Relaxed structures: amorphous SiO2/HfO2 with an oxide layer of 75% Ba and 25% Pa

Each slab has the added oxide between SiO2 below and HfO2 above. Learned potentials melted, quenched and relaxed it. DFT then relaxed only its middle, for up to 12 steps.

A slab (Ba6Hf24O107Pa2Si24), relaxed in r2SCAN:
163
Lattice="10.5 0 0 0 10.5 0 0 0 30" pbc="T T F"
O 5.556 5.339 5.41
O 2.915 6.08 5.437
O 3.831 10.454 5.45
O 4.749 7.971 5.531
O 6.627 9.704 5.554
O 1.243 9.675 5.685
Si 4.431 6.442 5.916
O 7.293 3.114 5.963
O 9.223 9.119 5.953
Si 5.069 9.499 5.99
O 1.045 4.351 6.071
O 0.517 7.113 6.069
Si 2.395 0.167 6.248
O 1.891 1.73 6.303
Si 1.555 5.878 6.327
O 9.864 2.401 6.374
Si 6.113 4.17 6.409
Si 0.204 8.68 6.461
Si 7.862 9.688 6.631
Si 0.844 2.901 6.807
Si 8.362 2.306 6.94
O 4.822 3.277 6.881
O 8.015 0.734 7.119
O 4.457 6.346 7.53
O 5.171 9.845 7.589
O 6.718 4.893 7.748
O 2.683 10.059 7.735
O 7.599 8.615 7.846
O 1.917 5.953 7.908
O 0.293 8.938 8.068
O 8.348 3.036 8.411
O 0.941 3.118 8.421
Si 4.509 2.993 8.461
Si 3.371 5.82 8.593
Si 4.021 10.445 8.57
O 3.85 1.557 8.66
Si 7.117 3.914 8.991
O 3.652 4.265 9.01
O 5.903 2.889 9.261
Si 7.518 8.304 9.408
Si 10.458 8.613 9.587
Si 0.471 3.665 9.847
O 9.965 4.995 9.759
O 6.668 7.019 9.82
O 3.555 6.717 9.922
O 9.029 7.96 9.877
O 3.86 9.89 10.051
O 0.879 7.405 10.237
O 7.039 9.613 10.159
O 0.04 10.07 10.325
O 7.387 4.629 10.412
O 0.049 2.338 10.706
O 1.494 4.599 10.797
Si 0.441 5.902 10.77
O 8.324 1.132 10.993
Si 6.79 5.992 11.078
Si 9.927 0.857 11.17
Si 7.158 0.068 11.461
Si 4.109 6.899 11.472
O 5.621 0.544 11.623
Si 4.439 9.897 11.587
O 5.302 5.769 11.654
O 4.96 8.328 11.697
O 10.329 6.112 12.252
O 7.747 6.506 12.272
O 2.969 6.865 12.553
O 10.287 0.599 12.696
Ba 1.275 8.823 12.689
O 7.605 9.925 12.841
O 3.428 10.139 12.776
Si 9.06 6.584 13.252
Ba 10.009 3.16 13.369
O 9.386 8.067 13.786
O 8.989 5.455 14.391
Hf 8.703 9.943 14.513
Ba 4.378 8.568 14.806
O 8.719 1.493 14.867
O 1.737 8.282 15.06
O 0.885 2.703 15.542
O 7.314 9.255 15.698
O 10.336 10.206 15.95
O 5.016 0.302 16.096
Ba 0.843 5.242 16.243
O 4.554 4.829 16.27
Ba 3.553 2.394 16.353
Ba 7.19 5.253 16.404
Hf 9.904 1.738 16.468
O 3.185 7.064 16.895
Pa 1.113 8.641 16.896
O 9.211 3.638 17.027
O 9.875 7.271 17.155
Hf 6.495 10.328 17.23
O 8.238 0.867 17.534
Si 3.962 5.762 17.477
O 2.583 9.874 17.659
O 2.777 4.939 18.295
O 5.541 1.425 18.54
O 5.284 5.956 18.459
O 0.001 1.849 18.65
O 5.375 9.264 18.586
O 2.803 1.894 18.794
O 7.987 8.986 18.795
O 0.109 5.473 18.878
O 0.019 9.162 18.869
Hf 3.853 0.214 19.036
Hf 9.343 3.773 19.04
O 7.968 5.312 19.008
Hf 9.181 7.222 19.136
Hf 9.022 0.287 19.329
O 8.082 2.43 19.751
O 2.352 7.454 19.904
Pa 1.808 5.41 20.248
Hf 6.216 5.697 20.244
Hf 1.417 1.935 20.285
Hf 6.438 8.913 20.329
Hf 6.285 1.915 20.363
O 2.434 0.069 20.501
O 7.604 7.229 20.495
Hf 1.229 8.972 20.483
O 7.529 0.157 20.627
O 0.013 3.625 20.739
O 5.543 3.793 20.733
O 5.031 0.214 20.831
O 2.544 3.634 20.755
O 10.356 7.332 20.815
O 10.416 0.305 20.866
O 5.114 7.277 20.874
O 1.07 1.986 22.491
O 6.32 1.986 22.489
O 1.071 5.486 22.493
O 6.321 5.487 22.491
O 1.074 8.98 22.496
O 6.322 8.983 22.492
O 3.793 1.994 22.685
O 9.043 1.985 22.683
O 3.792 5.496 22.687
O 9.044 5.489 22.687
O 3.793 8.991 22.686
O 9.045 8.985 22.686
Hf 4.908 0.242 22.973
Hf 10.159 0.236 22.974
Hf 4.908 3.744 22.973
Hf 10.158 3.737 22.974
Hf 4.911 7.243 22.975
Hf 10.162 7.237 22.979
Hf 2.323 1.992 24.075
Hf 7.571 1.985 24.074
Hf 2.323 5.492 24.079
Hf 7.573 5.486 24.076
Hf 2.325 8.99 24.08
Hf 7.574 8.985 24.076
O 1.027 0.242 24.449
O 6.276 0.24 24.448
O 1.027 3.742 24.449
O 6.277 3.74 24.447
O 6.281 7.237 24.449
O 3.469 0.243 24.498
O 8.718 0.236 24.498
O 3.469 3.744 24.499
O 8.718 3.734 24.497
O 1.031 7.237 24.454
O 3.475 7.244 24.506
O 8.723 7.237 24.504

A slab (Ba6Hf24O107Pa2Si24), relaxed in r2SCAN:
163
Lattice="10.5 0 0 0 10.5 0 0 0 30" pbc="T T F"
O 7.792 6.409 5.39
O 9.318 0.576 5.503
O 6.5 4.325 5.543
O 5.131 6.697 5.498
O 0.735 9.336 5.527
O 4.4 3.028 5.58
O 9.634 3.344 5.674
O 7.236 1.981 5.829
O 1.735 3.892 5.765
O 2.828 7.731 5.787
O 10.344 5.91 5.881
Si 6.416 5.857 5.964
Si 5.953 2.95 6.145
O 9.013 8.357 6.143
Si 8.843 1.992 6.164
Si 9.833 9.723 6.24
Si 0.259 4.372 6.284
Si 9.035 6.769 6.345
Si 2.049 9.017 6.385
Si 3.193 3.701 6.493
O 2.794 10.474 6.492
Si 3.943 6.858 6.6
O 3.531 5.275 6.974
O 3.059 2.506 7.615
O 6.294 5.914 7.594
O 9.304 1.963 7.733
O 5.747 2.725 7.734
Si 2.815 0.906 7.845
O 4.352 7.884 7.837
O 9.842 10.011 7.84
O 0.318 4.396 7.912
O 8.743 6.346 7.918
O 1.593 8.544 7.867
O 1.346 0.961 8.536
Si 10.226 0.905 8.567
O 3.918 0.04 8.73
Si 7.461 5.685 8.696
O 7.516 4.09 9.013
O 1.761 6.188 9.147
Si 4.156 8.939 9.073
Si 6.157 3.204 9.217
Si 1.605 7.782 9.288
Si 0.771 4.858 9.396
O 5.037 4.154 9.954
O 7.191 6.647 9.964
O 2.93 8.408 10.025
O 5.459 8.701 9.998
O 9.839 1.077 10.104
O 9.957 5.543 10.168
O 6.429 1.997 10.267
O 1.433 3.76 10.285
O 0.336 8.055 10.258
Si 6.129 7.484 10.819
Si 10.282 6.788 11.153
O 5.147 6.34 11.431
Si 5.146 4.668 11.516
Si 9.432 0.875 11.643
O 8.667 9.935 11.635
Si 6.78 2.292 11.853
O 8.951 7.274 11.959
O 8.372 2.051 12.07
O 6.54 3.942 12.07
O 6.687 8.283 12.127
O 0.722 6.321 12.338
Ba 2.009 2.814 12.422
O 3.982 4.367 12.543
Si 8.263 8.642 12.477
O 0.114 0.948 12.699
O 5.922 1.479 12.923
Ba 2.952 6.765 13.055
O 8.401 8.861 14.041
Ba 9.428 5.717 14.246
Ba 5.771 9.729 14.24
O 1.923 8.865 14.444
O 1.341 4.762 14.497
O 6.116 5.831 15.021
Ba 10.228 10.468 15.029
Ba 5.824 3.019 15.149
O 3.252 2.945 15.402
Si 1.731 8.091 15.821
O 0.157 7.431 15.882
O 2.768 6.852 15.964
O 7.104 0.66 16.1
Pa 2.419 4.559 16.209
O 6.209 8.48 16.413
O 7.608 4.073 16.766
O 8.444 6.61 16.814
Pa 6.284 6.27 16.894
O 1.502 9.158 17.029
Si 9.586 7.672 17.114
O 4.68 4.642 17.221
O 9.054 9.187 17.207
O 0.666 4.075 17.251
Hf 7.137 9.895 17.51
O 5.546 0.075 18.584
Hf 7.95 3.649 18.592
O 10.301 7.412 18.577
O 9.66 2.398 18.794
O 2.578 5.031 18.812
O 2.728 2.588 18.91
O 6.127 2.677 18.87
O 5.974 7.839 18.872
O 2.895 7.753 18.989
Hf 1.229 8.97 19.017
Hf 4.373 3.841 19.092
O 6.744 5.275 19.062
O 2.757 10.303 19.122
Hf 0.827 3.802 19.219
O 9.398 4.863 19.443
Hf 4.414 9.141 19.44
O 7.881 0.185 19.644
O 0.354 10.32 20.132
Hf 6.19 1.216 20.32
Hf 9.5 1.203 20.374
Hf 2.733 6.328 20.418
Hf 9.867 6.502 20.447
Hf 6.194 6.599 20.439
Hf 2.774 1.282 20.453
O 4.517 5.272 20.492
O 1.002 5.234 20.721
O 1.027 7.768 20.846
O 4.555 0.005 20.9
O 0.957 2.382 20.861
O 4.427 2.526 20.854
O 7.869 2.484 20.918
O 8.044 7.374 20.874
O 4.483 7.752 20.98
O 2.72 1.3 22.568
O 6.22 1.3 22.569
O 9.722 1.299 22.568
O 2.723 6.551 22.56
O 6.224 6.551 22.561
O 9.722 6.55 22.56
O 2.719 3.825 22.755
O 6.221 3.827 22.757
O 9.723 3.826 22.758
O 2.727 9.079 22.756
O 6.225 9.08 22.754
O 9.722 9.077 22.757
Hf 0.97 2.708 23.05
Hf 4.47 2.711 23.047
Hf 7.97 2.711 23.049
Hf 0.974 7.963 23.04
Hf 4.475 7.963 23.041
Hf 7.972 7.962 23.043
Hf 2.721 5.299 24.143
Hf 6.222 5.299 24.145
Hf 9.723 5.298 24.145
Hf 2.725 0.046 24.15
Hf 6.224 0.046 24.151
Hf 9.723 0.046 24.151
O 0.97 1.339 24.526
O 4.467 1.343 24.523
O 7.974 1.341 24.523
O 0.971 6.591 24.513
O 4.472 6.594 24.515
O 7.975 6.592 24.517
O 0.973 4.149 24.575
O 4.47 4.153 24.569
O 7.971 4.151 24.572
O 0.975 9.397 24.57
O 4.477 9.399 24.572
O 7.97 9.398 24.575

A slab (Ba6Hf24O107Pa2Si24), relaxed in r2SCAN:
163
Lattice="10.5 0 0 0 10.5 0 0 0 30" pbc="T T F"
O 3.676 7.601 5.354
O 3.082 10.198 5.488
O 2.661 4.949 5.644
O 5.307 5.463 5.569
O 2.122 2.226 5.651
O 0.123 4.007 5.846
O 5.762 9.239 5.861
Si 3.829 6.07 5.951
Si 4.127 9.036 6.033
O 0.396 0.261 6.079
O 7.866 4.524 6.103
O 7.292 7.121 6.094
Si 1.979 0.696 6.226
O 8.884 2.026 6.204
Si 1.704 3.715 6.207
O 8.358 9.813 6.158
Si 6.698 5.622 6.45
Si 9.169 3.607 6.528
Si 7.172 8.71 6.527
Si 9.377 0.523 6.656
O 3.804 6.419 7.534
O 4.008 9.13 7.65
O 2.336 0.606 7.821
O 1.901 3.538 7.81
O 6.119 5.39 8.002
O 9.402 3.874 8.113
O 7.287 8.563 8.161
O 9.405 0.626 8.283
O 8.967 6.445 8.397
Si 3.455 10.267 8.645
Si 4.685 5.792 8.725
Si 9.754 5.168 9.018
O 0.86 5.498 9.07
Si 8.414 7.812 9.071
O 4.608 0.813 9.168
Si 2.032 4.349 9.184
O 3.606 4.718 9.342
O 9.606 8.846 9.437
Si 9.52 10.446 9.736
O 2.835 9.443 9.874
O 5.067 6.628 10.065
O 0.345 0.388 10.54
O 1.604 3.554 10.527
O 7.761 7.357 10.454
O 9.414 4.928 10.556
O 8.256 0.368 10.65
Si 4.776 1.247 10.728
O 6.204 1.946 10.742
O 3.718 2.32 11.268
Si 3.274 9.354 11.426
Si 7.534 1.516 11.539
O 4.511 10.39 11.626
O 8.436 2.824 11.739
Si 4.894 6.794 11.685
Si 2.346 2.926 11.829
O 3.651 7.848 11.853
Si 8.87 4.362 11.992
Si 7.717 7.07 12.047
Si 0.761 0.307 12.113
O 7.68 5.439 12.314
O 1.929 9.672 12.251
O 6.168 7.513 12.418
O 1.428 1.758 12.478
O 4.586 5.435 12.481
Ba 0.884 6.485 12.567
O 8.903 7.8 12.811
O 6.997 0.998 12.943
O 2.525 4.028 12.982
O 10.072 0.032 13.123
O 9.997 4.4 13.1
Si 3.641 5.004 13.8
O 2.822 6.341 14.181
Si 6.864 0.687 14.514
Ba 10.346 2.335 14.777
Pa 9.789 8.914 14.79
O 7.683 9.761 14.761
O 10.136 6.925 15.045
O 1.315 9.461 14.967
O 4.235 4.285 15.074
O 5.422 0.44 15.153
Ba 5.163 8.438 15.408
O 7.703 1.742 15.451
O 9.771 0.07 16.266
Ba 1.742 6.062 16.523
Ba 8.453 5.569 16.647
O 10.471 3.934 16.693
Hf 1.61 9.921 16.922
O 3.303 8.766 17.049
O 7.395 8.589 17.076
Pa 7.861 0.219 17.216
O 0.339 8.42 17.219
Ba 4.134 2.676 17.326
O 1.481 1.491 17.374
O 6.314 1.409 18.256
Hf 0.375 3.015 18.435
O 8.937 1.699 18.479
O 1.959 4.211 18.639
O 5.867 4.187 18.667
O 5.445 6.962 18.663
O 8.954 4.216 18.833
O 9.014 6.979 18.82
O 1.984 7.008 18.891
O 5.524 9.469 18.87
O 8.893 9.623 18.939
O 1.908 9.622 18.997
Hf 3.773 8.2 19.117
Hf 7.165 8.094 19.194
Hf 7.356 2.975 19.251
Hf 0.229 8.144 19.265
O 3.845 1.377 19.91
O 0.454 1.501 20.103
Hf 5.565 0.325 20.329
Hf 2.067 5.412 20.346
Hf 5.428 5.459 20.284
Hf 2.174 0.465 20.444
Hf 9.186 0.459 20.42
Hf 9.079 5.544 20.414
O 7.207 6.586 20.534
O 3.791 6.714 20.526
O 7.339 1.444 20.625
O 0.267 6.687 20.664
O 0.273 4.178 20.77
O 3.778 4.241 20.836
O 7.199 9.37 20.827
O 3.783 9.461 20.815
O 7.281 4.128 20.885
O 0.176 9.491 20.858
O 2.021 0.086 22.477
O 5.521 0.089 22.472
O 9.012 0.088 22.474
O 2.023 5.338 22.482
O 5.525 5.341 22.484
O 9.014 5.339 22.485
O 2.025 2.809 22.671
O 5.522 2.812 22.676
O 9.02 2.812 22.674
O 2.024 8.059 22.673
O 5.527 8.058 22.676
O 9.023 8.059 22.673
Hf 0.274 3.926 22.962
Hf 3.774 3.925 22.964
Hf 7.271 3.929 22.967
Hf 0.273 9.174 22.959
Hf 3.776 9.173 22.957
Hf 7.273 9.175 22.957
Hf 2.023 1.336 24.061
Hf 5.522 1.335 24.06
Hf 9.019 1.338 24.059
Hf 2.024 6.589 24.065
Hf 5.525 6.588 24.07
Hf 9.023 6.589 24.069
O 0.266 0.041 24.43
O 3.775 0.039 24.43
O 7.268 0.042 24.431
O 0.274 5.292 24.437
O 3.774 5.291 24.439
O 7.27 5.292 24.448
O 0.274 2.482 24.483
O 3.77 2.481 24.49
O 7.271 2.484 24.49
O 0.274 7.734 24.488
O 3.774 7.733 24.488
O 7.276 7.737 24.492

A slab (Ba6Hf24O107Pa2Si24), relaxed in r2SCAN:
163
Lattice="10.5 0 0 0 10.5 0 0 0 30" pbc="T T F"
O 2.317 4.683 5.305
O 4.77 3.497 5.499
O 10.159 4.002 5.468
O 4.715 6.122 5.576
O 7.372 3.883 5.857
Si 3.841 4.795 5.898
O 1.594 2.268 6.079
Si 1.159 3.825 6.094
O 6.919 7.622 6.109
O 6.469 1.469 6.331
Si 6.066 3.047 6.382
Si 8.874 3.632 6.419
O 2.811 0.039 6.451
O 8.157 9.908 6.452
Si 5.41 7.195 6.586
O 8.982 2.022 6.713
O 4.389 8.449 6.654
O 9.612 7.793 6.866
Si 7.846 0.887 7.008
Si 8.081 8.376 6.993
Si 2.26 1.358 7.228
Si 3.17 9.232 7.345
O 3.602 4.779 7.497
O 1.856 8.238 7.511
O 1.033 4.197 7.681
O 8.996 4.578 7.742
O 3.384 2.216 8.04
O 5.712 3.369 7.954
Si 0.318 7.854 7.987
O 5.585 6.609 8.101
O 1.217 0.791 8.331
Si 4.162 3.597 8.439
O 7.768 0.681 8.594
Si 10.361 4.846 8.595
O 7.567 8.204 8.553
O 3.718 9.927 8.721
O 0.245 6.421 8.76
O 10.392 9.069 8.963
Si 6.338 7.422 9.293
Si 0.459 10.498 9.527
O 9.846 1.058 10.029
O 4.472 4.199 9.955
O 5.473 8.559 10.027
Si 8.271 0.735 10.086
O 10.314 4.311 10.078
Si 4.18 9.51 10.258
O 6.572 6.181 10.35
O 8.088 9.762 10.695
O 7.4 1.81 10.898
Ba 2.181 5.174 10.887
O 1.249 10.052 10.862
Si 5.483 5.109 11.047
O 4.415 0.387 11.07
O 3.209 8.556 11.178
O 0.94 7.253 11.316
Si 1.622 8.644 11.625
O 6.551 4.084 11.76
Ba 9.211 5.398 12.098
O 4.512 5.81 12.072
Si 6.869 2.553 12.211
Si 8.213 9.504 12.273
O 9.182 8.226 12.496
Si 4.217 0.882 12.645
O 2.827 1.755 12.756
O 6.749 9.232 12.802
O 8.963 0.294 12.889
O 5.555 1.881 12.874
O 1.406 4.043 12.993
O 8.168 2.742 13.242
O 1.225 8.845 13.252
O 4.188 10.123 13.624
Si 1.761 2.636 13.691
Si 10.271 8.182 13.73
Si 9.18 1.523 13.912
O 0.276 1.862 13.918
Pa 5.441 8.252 14.145
O 10.289 6.636 14.214
O 7.086 6.886 14.765
Ba 2.327 5.752 14.871
O 9.712 8.953 15.027
O 2.543 2.854 15.098
O 8.508 1.283 15.336
O 3.909 7.8 15.413
O 6.194 9.422 15.593
Ba 7 3.52 16.007
Hf 8.82 7.069 15.981
Ba 1.583 9.741 16.065
O 1.093 4.592 16.617
O 8.807 5.174 16.709
Hf 7.669 10.35 16.712
O 6.174 1.274 16.895
O 4.004 4.817 17.105
Hf 2.432 3.188 17.169
O 0.031 7.242 17.214
O 7.957 8.345 17.156
O 1.496 1.391 17.259
O 9.356 0.346 17.769
Ba 5.158 8.14 17.822
Hf 10.314 4.872 18.132
O 3.957 2.644 18.467
O 6.754 10.113 18.646
Hf 5.382 1.24 18.735
O 6.476 3.076 18.805
O 1.175 3.37 18.821
Hf 4.968 4.486 18.798
O 6.272 6.079 18.762
O 1.143 9.556 18.771
Pa 0.15 1.414 18.974
O 9.18 3.287 19.018
Hf 0.025 7.813 19.127
O 3.891 10.467 19.071
O 1.248 6.088 19.212
O 9.239 6.077 19.478
O 3.632 8.025 19.929
O 8.931 8.482 20.097
O 3.865 4.955 20.303
Hf 7.49 6.513 20.283
Hf 2.49 9.765 20.278
O 8.925 1.091 20.447
Hf 7.741 2.843 20.355
Hf 7.676 9.927 20.407
Hf 2.686 6.475 20.474
O 6.338 1.23 20.735
O 1.309 0.918 20.76
O 6.844 4.644 20.904
O 1.211 8.097 20.901
O 6.479 8.209 20.869
O 2.418 2.891 22.505
O 7.669 2.888 22.508
O 2.413 6.398 22.503
O 7.665 6.387 22.507
O 2.42 9.889 22.5
O 7.671 9.882 22.509
O 5.145 2.889 22.702
O 10.393 2.891 22.697
O 5.14 6.389 22.699
O 10.389 6.391 22.696
O 5.145 9.889 22.701
O 10.394 9.89 22.695
Hf 1.01 1.14 22.986
Hf 6.26 1.138 22.994
Hf 1.007 4.643 22.987
Hf 6.257 4.641 22.993
Hf 1.009 8.141 22.985
Hf 6.258 8.139 22.992
Hf 3.673 2.888 24.089
Hf 8.925 2.888 24.089
Hf 3.67 6.39 24.087
Hf 8.923 6.389 24.089
Hf 3.673 9.887 24.086
Hf 8.928 9.886 24.088
O 2.381 1.141 24.457
O 4.822 1.138 24.515
O 7.634 1.141 24.464
O 10.074 1.138 24.509
O 2.378 4.644 24.458
O 4.818 4.639 24.515
O 7.631 4.641 24.462
O 10.072 4.64 24.512
O 2.38 8.145 24.458
O 4.821 8.137 24.514
O 7.631 8.138 24.465
O 10.073 8.139 24.512

A slab (Ba6Hf24O107Pa2Si24), relaxed in r2SCAN:
163
Lattice="10.5 0 0 0 10.5 0 0 0 30" pbc="T T F"
O 1.498 8.148 5.28
O 4.139 8.991 5.41
O 9.318 9.075 5.382
O 6.758 9.815 5.65
O 3.448 6.298 5.7
Si 2.994 7.885 5.883
Si 0.307 8.926 6.072
O 0.81 10.486 6.175
Si 5.265 9.789 6.336
Si 8.231 9.89 6.308
O 5.073 0.924 6.511
O 8.931 0.849 6.7
O 4.364 3.748 6.741
O 0.397 2.699 6.953
Si 3.603 5.219 6.961
Si 0.012 1.104 7.063
Si 4.455 2.186 7.348
O 2.082 4.79 7.392
O 2.952 1.601 7.546
O 2.825 8.132 7.491
O 10.45 8.149 7.49
O 5.263 8.869 7.714
O 8.076 9.159 7.741
Si 1.056 3.74 8.061
O 4.382 6.175 8.069
O 8.307 6.559 8.161
Si 4.171 7.804 8.35
Si 9.045 8.014 8.319
O 0.596 0.721 8.561
O 5.297 2.321 8.747
Si 2.056 1.378 8.879
O 6.665 4.502 8.862
O 10.365 4.466 8.868
O 1.794 2.916 9.298
Si 7.533 5.779 9.433
O 2.923 0.339 9.735
Si 6.319 3.16 9.688
O 3.859 8.302 9.847
O 9.263 8.362 9.88
O 7.485 2.173 10.097
Ba 6.962 10.234 10.202
O 6.597 6.738 10.383
Si 10.225 4.762 10.451
O 8.73 5.337 10.453
O 1.013 5.687 10.75
Si 3.283 9.586 10.687
O 5.66 3.754 11.05
Si 9.292 8.701 11.517
O 3.297 4.57 11.555
O 2.017 9.413 11.634
O 4.572 10.01 11.593
O 10.26 3.629 11.658
O 4.059 1.991 11.805
O 9.029 10.245 11.751
Si 2.119 5.58 11.941
Si 4.436 3.558 12.115
Si 6.796 6.827 12.104
O 7.95 8.017 12.14
O 0.02 7.955 12.244
O 2.594 7.057 12.265
Ba 7.735 2.881 12.634
Si 4.556 0.737 12.692
O 7.328 5.439 12.688
Si 1.548 8.258 12.71
O 1.588 2.392 13.102
Si 0.54 3.617 13.124
O 5.632 7.406 13.053
O 1.35 4.999 13.259
O 5.97 0.767 13.415
O 4.872 3.674 13.633
O 3.358 0.488 13.808
Si 1.968 1.295 14.23
O 1.736 8.482 14.239
O 9.958 3.513 14.301
O 0.654 0.416 14.552
Ba 8.09 9.472 14.722
Ba 6.223 5.545 14.905
O 7.574 3.209 15.209
Ba 3.942 8.438 15.179
O 2.317 1.906 15.701
Si 9.074 3.343 15.714
O 8.25 7.131 15.687
Ba 5.109 1.833 15.881
O 9.591 1.995 16.427
O 5.962 9.543 16.619
Pa 0.685 0.625 16.731
O 9.404 4.549 16.788
O 5.648 4.107 16.944
O 2.32 9.734 16.968
O 9.645 9.744 16.967
Hf 9.016 6.575 17.293
O 10.487 7.53 18.351
O 7.812 7.922 18.454
O 4.218 8.025 18.495
O 0.808 2.55 18.633
Hf 5.995 9.264 18.552
O 4.045 2.725 18.724
O 7.78 2.772 18.736
O 7.917 5.429 18.707
O 4.356 0.088 18.762
Pa 5.919 4.043 18.869
O 0.733 5.093 18.852
O 4 5.316 18.855
Hf 2.722 9.368 18.899
O 0.738 10.326 18.943
O 7.68 10.479 18.86
Hf 9.375 9.279 19.016
Hf 9.525 3.862 19.059
Hf 2.427 3.942 19.266
Hf 0.592 6.607 20.237
Hf 4.156 6.756 20.225
O 2.29 7.783 20.156
Hf 4.261 1.382 20.344
Hf 7.679 1.373 20.322
Hf 7.665 6.754 20.339
O 5.963 7.84 20.271
Hf 0.733 1.343 20.361
O 9.535 2.522 20.541
O 5.949 2.59 20.508
O 9.402 7.843 20.584
O 2.554 0.027 20.697
O 9.45 0.04 20.746
O 2.418 2.568 20.698
O 9.437 5.228 20.717
O 5.971 5.363 20.709
O 5.953 0.101 20.789
O 2.405 5.315 20.805
O 0.704 1.207 22.427
O 4.189 1.2 22.422
O 7.708 1.202 22.427
O 0.705 6.456 22.422
O 4.205 6.452 22.425
O 7.687 6.455 22.427
O 0.699 3.933 22.625
O 4.198 3.923 22.609
O 7.693 3.929 22.615
O 0.704 9.18 22.614
O 4.202 9.176 22.616
O 7.705 9.18 22.624
Hf 2.452 5.047 22.906
Hf 5.944 5.049 22.91
Hf 9.446 5.044 22.907
Hf 2.452 10.297 22.908
Hf 5.951 10.29 22.906
Hf 9.455 10.298 22.914
Hf 0.7 2.461 24.011
Hf 4.196 2.46 24.003
Hf 7.696 2.463 24.005
Hf 0.704 7.713 24.005
Hf 4.201 7.709 24.009
Hf 7.7 7.708 24.011
O 2.448 1.169 24.383
O 5.946 1.169 24.37
O 9.454 1.17 24.385
O 2.453 3.611 24.434
O 5.943 3.609 24.434
O 9.442 3.61 24.433
O 2.453 6.419 24.377
O 5.946 6.417 24.388
O 9.449 6.419 24.374
O 2.451 8.861 24.435
O 5.95 8.859 24.436
O 9.456 8.859 24.437

A slab (Ba6Hf24O107Pa2Si24), relaxed in r2SCAN:
163
Lattice="10.5 0 0 0 10.5 0 0 0 30" pbc="T T F"
O 9.98 6.447 5.277
O 8.835 9.25 5.298
O 1.002 4.284 5.623
O 8.344 1.584 5.705
Si 9.176 7.733 5.916
O 3.7 4.014 6.041
O 8.813 4.104 6.019
O 4.013 0.08 6.079
O 2.123 1.965 6.144
Si 10.143 5.045 6.118
O 7.734 7.048 6.108
O 5.351 8.254 6.072
Si 8.335 0.041 6.227
O 6.27 3.27 6.289
Si 2.203 3.553 6.449
Si 7.845 2.907 6.54
O 1.362 9.98 6.503
O 6.756 10.362 6.566
Si 2.582 0.539 6.731
O 5.545 5.747 6.659
Si 5.262 9.753 6.695
Si 6.294 7.138 6.789
Si 5.084 4.227 6.857
O 10.095 8.07 7.212
O 9.394 0.018 7.482
Si 0.196 9.522 7.568
O 10.331 5.324 7.72
O 1.98 3.914 8.037
O 7.871 2.614 8.155
O 2.798 0.661 8.331
O 6.611 7.559 8.336
O 4.989 9.603 8.282
O 4.756 4.007 8.427
Si 0.583 4.335 8.767
O 10.26 2.956 8.939
O 0.914 9.46 9.017
Si 9.134 1.839 9.103
Si 6.036 8.781 9.279
Si 1.502 0.431 9.439
O 10.416 0.89 9.572
O 7.106 9.871 9.823
Si 4.676 4.108 10.072
O 0.707 5.101 10.168
O 8.195 1.689 10.406
O 5.503 7.91 10.545
O 3.203 4.547 10.58
O 5.752 5.212 10.564
O 2.17 0.724 10.82
O 4.998 2.692 10.822
O 7.963 6.554 10.861
Si 7.651 0.265 11.118
Si 6.396 6.627 11.135
Si 1.853 4.951 11.383
Ba 8.75 4.203 11.512
Ba 10.189 8.098 11.831
O 6.412 0.821 12.004
O 8.754 10.088 11.97
Si 5.156 1.802 12.194
O 1.198 3.687 12.197
O 1.873 6.27 12.226
Si 2.385 0.358 12.401
O 3.932 0.84 12.598
O 2.07 9.342 12.667
O 6.141 6.717 12.751
O 1.465 1.346 13.296
O 5.429 2.788 13.466
Si 1.459 2.926 13.641
O 7.934 4.923 13.65
O 8.578 7.574 13.699
Si 7.459 6.455 13.793
Ba 3.398 7.535 13.79
O 2.949 3.399 14.151
Si 4.493 3.309 14.709
O 0.401 3.272 14.759
O 4.863 4.882 14.981
O 6.718 6.721 15.24
Ba 8.456 3.276 15.672
Ba 7.748 9.263 15.698
Si 5.512 5.97 16.03
O 4.518 2.492 16.076
O 1.997 8.383 16.083
O 6.953 1.27 16.248
O 4.407 7.108 16.311
O 5.129 9.881 16.428
Ba 2.002 3.423 16.923
O 9.652 0.272 17.004
O 9.111 5.117 17.122
O 9.493 7.968 17.106
Hf 3.628 8.896 17.198
Hf 0.53 9.271 17.221
O 2.257 0.051 17.329
O 6.093 5.288 17.35
Pa 5.69 1.098 17.7
Pa 9.346 6.341 18.581
O 7.347 10.167 18.643
O 7.592 2.285 18.689
O 0.66 2.27 18.847
O 3.78 2.277 18.773
O 0.777 5.04 18.783
O 0.933 7.749 18.801
O 3.816 5.005 18.933
O 7.287 7.318 18.91
O 3.893 7.612 18.898
O 4.176 10.195 18.858
Hf 9.077 0.765 18.952
Hf 5.558 6.191 19.105
O 0.458 10.246 19.089
Hf 2.293 0.835 19.27
Hf 2.276 6.159 19.501
O 9.07 4.577 20.101
O 5.977 4.64 20.232
Hf 4.014 3.446 20.426
Hf 0.424 3.55 20.373
Hf 7.388 8.822 20.39
Hf 7.479 3.265 20.459
O 9.095 9.901 20.547
Hf 0.473 8.819 20.552
Hf 4.152 8.931 20.573
O 9.409 7.371 20.718
O 2.327 9.91 20.705
O 9.261 2.098 20.832
O 2.196 4.639 20.831
O 2.295 2.135 20.915
O 5.688 2.24 20.912
O 5.613 7.324 20.89
O 5.825 9.879 20.875
O 2.201 7.415 21.021
O 0.485 3.262 22.569
O 3.983 3.261 22.572
O 7.488 3.265 22.574
O 0.49 8.511 22.581
O 3.999 8.515 22.58
O 7.494 8.516 22.584
O 0.49 0.737 22.763
O 3.99 0.738 22.77
O 7.49 0.742 22.776
O 0.49 5.99 22.767
O 3.99 5.991 22.767
O 7.489 5.992 22.774
Hf 2.239 1.856 23.054
Hf 5.739 1.857 23.06
Hf 9.241 1.857 23.057
Hf 2.24 7.107 23.062
Hf 5.741 7.108 23.066
Hf 9.241 7.11 23.067
Hf 0.487 4.52 24.152
Hf 3.986 4.521 24.153
Hf 7.488 4.522 24.158
Hf 0.492 9.775 24.159
Hf 3.991 9.773 24.161
Hf 7.491 9.774 24.165
O 2.236 3.231 24.522
O 5.737 3.231 24.527
O 9.239 3.233 24.526
O 2.243 8.482 24.531
O 5.742 8.484 24.536
O 9.242 8.483 24.539
O 2.238 0.424 24.585
O 5.738 0.424 24.59
O 9.245 0.425 24.587
O 2.238 5.671 24.583
O 5.735 5.67 24.589
O 9.241 5.672 24.587
